Relaxed surfaces of LiCu3S2 (Pn-3m)

Miller indices refer to the conventional cell with roughly a = 5.5 Å. A slab's termination, or an adsorbate's site, needn't be the most stable one. Unless it was free, the lattice is the bulk crystal's, which may come from another functional.

A (111) slab (24 Cu, 8 Li and 16 S atoms), relaxed in r2SCAN:
48
Lattice="7.8279 0 0 3.9139 6.7791 0 0 0 25.325" pbc="T T F"
Li 0 0 6.754
S 7.828 4.519 7.455
S 1.976 1.141 7.712
S 5.852 1.141 7.712
S 3.914 4.497 7.712
Cu 5.977 3.451 7.84
Cu 9.678 3.451 7.84
Cu 7.828 6.656 7.84
Li 3.914 2.26 8.609
Cu 7.828 1.731 8.845
Cu 5.413 5.914 8.845
Cu 10.243 5.914 8.845
Li 7.828 4.519 9.964
Cu 2.039 1.177 10.213
Cu 5.789 1.177 10.213
Cu 3.914 4.425 10.213
S 3.914 2.26 11.066
S 7.828 2.279 11.1
S 5.888 5.64 11.1
S 9.768 5.64 11.1
Li 0 0 11.846
Cu 5.9 3.407 11.808
Cu 9.755 3.407 11.808
Cu 7.828 6.745 11.808
Li 3.914 2.26 13.479
Cu 7.828 2.294 13.517
Cu 5.9 5.632 13.517
Cu 9.755 5.632 13.517
S 5.888 3.399 14.225
S 9.768 3.399 14.225
S 7.828 6.76 14.225
S 0 0 14.259
Cu 1.875 1.082 15.112
Cu 5.953 1.082 15.112
Cu 3.914 4.614 15.112
Li 7.828 4.519 15.361
Cu 3.914 0.529 16.48
Cu 2.415 3.125 16.48
Cu 5.413 3.125 16.48
Li 0 0 16.716
Cu 7.828 2.383 17.485
Cu 5.977 5.588 17.485
Cu 9.678 5.588 17.485
S 1.938 1.119 17.613
S 5.89 1.119 17.613
S 3.914 4.541 17.613
S 7.828 4.519 17.87
Li 3.914 2.26 18.571

A (221) slab (36 Cu, 12 Li and 24 S atoms), relaxed in r2SCAN with the first 28 atoms held:
72
Lattice="7.8279 0 0 3.9139 11.7418 0 0 0 25.2103" pbc="T T F"
Cu 1.957 1.305 10.76
Cu 5.871 1.305 10.76
Cu 3.914 7.176 10.76
Li 7.828 7.176 10.76
S 3.914 2.609 11.221
S 7.828 2.609 11.221
Cu 1.957 3.914 11.683
Cu 5.871 3.914 11.683
Li 3.914 9.785 11.683
Cu 7.828 9.785 11.683
S 5.871 11.089 12.144
S 9.785 11.089 12.144
Li 3.914 0.652 12.605
Cu 7.828 0.652 12.605
Cu 5.871 6.523 12.605
Cu 9.785 6.523 12.605
S 3.914 7.828 13.066
S 7.828 7.828 13.066
Cu 3.914 3.262 13.528
Li 7.828 3.262 13.528
Cu 5.871 9.133 13.528
Cu 9.785 9.133 13.528
S 1.957 4.566 13.989
S 5.871 4.566 13.989
Cu 1.957 0 14.45
Cu 5.871 0 14.45
Li 3.914 5.871 14.45
Cu 7.828 5.871 14.45
S 3.914 4.373 7.277
S 7.828 4.091 7.412
Li 7.828 10.931 7.473
Cu 2.651 2.595 7.723
Cu 5.177 2.595 7.723
S 1.936 0.55 8.166
S 5.892 0.55 8.166
Cu 1.9 4.887 8.173
Cu 5.928 4.887 8.173
Li 7.828 2.087 8.583
Cu 3.914 11.258 8.812
S 7.828 9.031 9.019
S 3.914 9.108 9.216
Cu 3.914 1.137 9.314
Cu 5.852 8.148 9.488
Cu 9.803 8.148 9.488
Cu 7.828 4.441 9.752
Li 3.914 4.564 9.75
Cu 6.428 10.741 9.871
Cu 9.228 10.741 9.871
S 5.869 5.911 10.306
S 9.787 5.911 10.306
S 7.828 1.16 14.903
S 3.914 1.248 14.973
Cu 3.914 8.412 15.284
Li 7.828 8.373 15.414
Cu 2.386 2.882 15.56
Cu 5.442 2.882 15.56
Cu 7.828 10.821 15.685
S 5.877 9.708 15.907
S 9.779 9.708 15.907
Cu 6.459 4.998 16.33
Cu 9.197 4.998 16.33
Li 3.914 10.996 16.34
Cu 7.828 2.672 16.587
Cu 5.865 7.5 16.67
Cu 9.791 7.5 16.67
S 3.914 6.551 16.928
Cu 3.914 4.359 17.228
S 7.828 6.601 17.268
Li 3.914 1.745 17.48
S 1.954 3.174 17.81
S 5.874 3.174 17.81
Li 7.828 4.46 18.564

A (211) slab (30 Cu, 10 Li and 20 S atoms), relaxed in r2SCAN with the first 18 atoms held:
60
Lattice="7.8279 0 0 0 9.5871 0 0 0 25.4386" pbc="T T F"
Cu 1.957 0.799 11.589
Cu 5.871 0.799 11.589
S 1.957 3.196 11.589
S 5.871 3.196 11.589
Cu 1.957 5.593 11.589
Cu 5.871 5.593 11.589
Cu 0 3.995 12.719
Li 3.914 3.995 12.719
S 0 6.391 12.719
S 3.914 6.391 12.719
Cu 0 8.788 12.719
Li 3.914 8.788 12.719
S 1.957 0 13.849
S 5.871 0 13.849
Cu 1.957 2.397 13.849
Cu 5.871 2.397 13.849
Cu 1.957 7.19 13.849
Cu 5.871 7.19 13.849
S 6.845 8.872 6.779
Li 4.844 0.732 7.053
Cu 7.527 1.11 7.73
S 3.984 2.761 7.783
Cu 0.561 7.71 7.887
S 0.502 3.127 7.988
Cu 6.131 3.162 8.082
Cu 5.964 7.369 8.061
Li 3.518 5.057 8.161
Cu 7.611 5.221 8.608
S 1.734 6.331 9.148
S 5.515 5.694 9.303
Cu 5.981 9.463 9.324
Cu 2.368 2.872 9.39
Cu 4.727 2.196 9.872
Cu 2.07 8.423 9.854
Li 7.782 2.469 10.34
Cu 4.58 7.462 10.303
S 3.922 9.575 10.403
Li 7.576 7.183 10.458
S 0.099 9.568 10.52
S 0.099 3.215 14.919
S 3.922 3.208 15.036
Li 7.576 5.599 14.98
Li 7.782 0.727 15.099
Cu 4.58 5.321 15.135
Cu 4.727 1 15.566
Cu 2.07 4.36 15.584
Cu 2.368 0.323 16.049
Cu 5.981 3.32 16.114
S 5.515 7.089 16.135
S 1.734 6.451 16.291
Cu 7.611 7.562 16.83
Li 3.518 7.726 17.278
Cu 6.131 0.034 17.357
Cu 5.964 5.414 17.378
S 0.502 0.068 17.45
Cu 0.561 5.072 17.551
S 3.984 0.435 17.656
Cu 7.527 2.086 17.709
Li 4.844 2.464 18.386
S 6.845 3.91 18.66
